Relaxed point defects in InMo3Te3 (P63/m)

Each is one defect in a periodic cell, named by the atoms that it adds and removes. Nearby atoms may have rearranged, and its site needn't be the most stable one. Unless it was free, the lattice is the bulk crystal's, which may come from another functional.

One interstitial H atom (HIn6Mo18Te18), relaxed in r2SCAN+rVV10 with the lattice free:
43
Lattice="4.7347 8.2007 0 4.7347 -8.2007 0 0 0 -13.7356" pbc="T T T"
Mo 4.203 -6.712 -12.641
In 4.761 -2.703 -12.639
Mo 8.512 -1.181 -12.641
Mo 1.568 -0.215 -12.641
Te 6.278 0.562 -12.601
Te 2.095 2.551 -12.601
Te 5.909 5.179 -12.601
H 0.026 0.031 -11.465
Te 3.613 -5.118 -10.328
Te 7.427 -2.49 -10.328
Te 3.244 -0.501 -10.328
Mo 7.954 0.277 -10.289
Mo 1.01 1.242 -10.289
In 4.761 2.764 -10.29
Mo 5.319 6.773 -10.289
Mo 4.214 -6.748 -8.034
In 4.761 -2.703 -8.01
Mo 8.537 -1.154 -8.034
Mo 1.531 -0.207 -8.034
Te 6.268 0.554 -8.033
Te 2.093 2.565 -8.033
Te 5.922 5.175 -8.033
Te 3.601 -5.117 -5.744
Te 7.432 -2.501 -5.744
Te 3.251 -0.491 -5.744
Mo 7.994 0.267 -5.734
Mo 0.982 1.213 -5.734
In 4.761 2.764 -5.706
Mo 5.307 6.813 -5.734
Mo 4.215 -6.752 -3.46
In 4.761 -2.703 -3.488
Mo 8.54 -1.151 -3.46
Mo 1.528 -0.206 -3.46
Te 6.271 0.552 -3.449
Te 2.09 2.562 -3.449
Te 5.921 5.178 -3.449
Te 3.6 -5.113 -1.161
Te 7.429 -2.503 -1.161
Te 3.254 -0.492 -1.161
Mo 7.991 0.268 -1.16
Mo 0.985 1.215 -1.16
In 4.761 2.764 -1.184
Mo 5.308 6.809 -1.16
